Relaxed structures from a DFT study of S on W's site in free-standing monolayer WS2 (2H) under 4% biaxial tension

They can include metastable forms and reference structures, such as a clean host or a free molecule. Learned potentials proposed many of the starting structures, and made any amorphous part.

A slab (S73W35, charge -2, net moment 2 μB), relaxed in rev-vdW-DF2:
108
Lattice="19.801 0 0 -9.9005 17.1482 0 0 0 19" pbc="T T F"
S -0.052 2.128 7.938
S -8.084 16.039 7.938
S 3.313 1.913 7.985
S 6.615 1.912 7.97
S 9.908 1.908 7.97
S 13.202 1.903 7.974
S 16.514 1.877 7.997
S 4.963 4.772 7.97
S 8.261 4.769 7.971
S 11.557 4.766 7.971
S 14.856 4.767 7.975
S -1.659 4.865 7.965
S 1.666 4.852 7.957
S 3.305 7.643 7.967
S 6.607 7.627 7.97
S 9.906 7.626 7.971
S 13.203 7.623 7.971
S -3.301 7.651 7.964
S 0.003 7.667 7.961
S -4.925 10.464 7.964
S -1.64 10.485 7.964
S 1.643 10.484 7.963
S 4.929 10.465 7.963
S 8.249 10.482 7.974
S 11.557 10.482 7.975
S -6.516 13.279 7.965
S -3.259 13.318 7.961
S 0.001 13.329 7.963
S 3.263 13.316 7.961
S 6.53 13.286 7.968
S 9.882 13.363 7.997
S 8.089 16.103 7.968
S -4.866 16.165 7.957
S -1.629 16.189 7.967
S 1.627 16.184 7.963
S 4.87 16.16 7.968
S 0.898 0.518 9.5
W 4.971 2.87 9.5
W 8.261 2.862 9.501
W 11.555 2.861 9.501
W 14.859 2.852 9.501
W -1.676 2.982 9.501
W 1.627 2.989 9.5
W 6.609 5.724 9.501
W 9.91 5.721 9.501
W 13.205 5.719 9.501
W -3.308 5.768 9.501
W 0.007 5.789 9.501
W 3.318 5.751 9.501
W -4.944 8.578 9.502
W -1.649 8.597 9.501
W 1.651 8.596 9.501
W 4.949 8.577 9.501
W 8.255 8.576 9.501
W 11.556 8.576 9.501
W -6.559 11.399 9.501
W -3.28 11.422 9.501
W 0.002 11.433 9.501
W 3.281 11.421 9.501
W 6.564 11.4 9.501
W 9.899 11.442 9.501
W -8.156 14.205 9.501
W -4.883 14.26 9.501
W -1.631 14.28 9.501
W 1.631 14.279 9.501
W 4.889 14.255 9.501
W 8.149 14.266 9.501
W -6.498 17.063 9.5
W -3.262 17.146 9.501
W 0.002 17.146 9.501
W 3.255 17.133 9.501
W 6.529 17.072 9.501
S 3.313 1.913 11.015
S 6.614 1.912 11.032
S 9.908 1.908 11.032
S 13.202 1.903 11.029
S 16.514 1.877 11.006
S 4.963 4.772 11.032
S 8.261 4.769 11.031
S 11.557 4.766 11.032
S 14.856 4.767 11.028
S -1.658 4.865 11.038
S 1.666 4.851 11.045
S 3.305 7.643 11.035
S 6.607 7.627 11.032
S 9.906 7.626 11.032
S 13.203 7.623 11.032
S -3.301 7.651 11.039
S 0.004 7.666 11.041
S -4.925 10.464 11.039
S -1.64 10.485 11.039
S 1.643 10.484 11.04
S 4.929 10.465 11.039
S 8.249 10.482 11.028
S 11.557 10.483 11.028
S -6.516 13.28 11.038
S -3.259 13.318 11.041
S 0.001 13.329 11.04
S 3.263 13.316 11.041
S 6.53 13.286 11.034
S 9.882 13.363 11.005
S 8.089 16.102 11.034
S -4.866 16.166 11.045
S -1.629 16.189 11.035
S 1.627 16.184 11.039
S 4.87 16.16 11.034
S -0.052 2.126 11.062
S -8.086 16.04 11.062
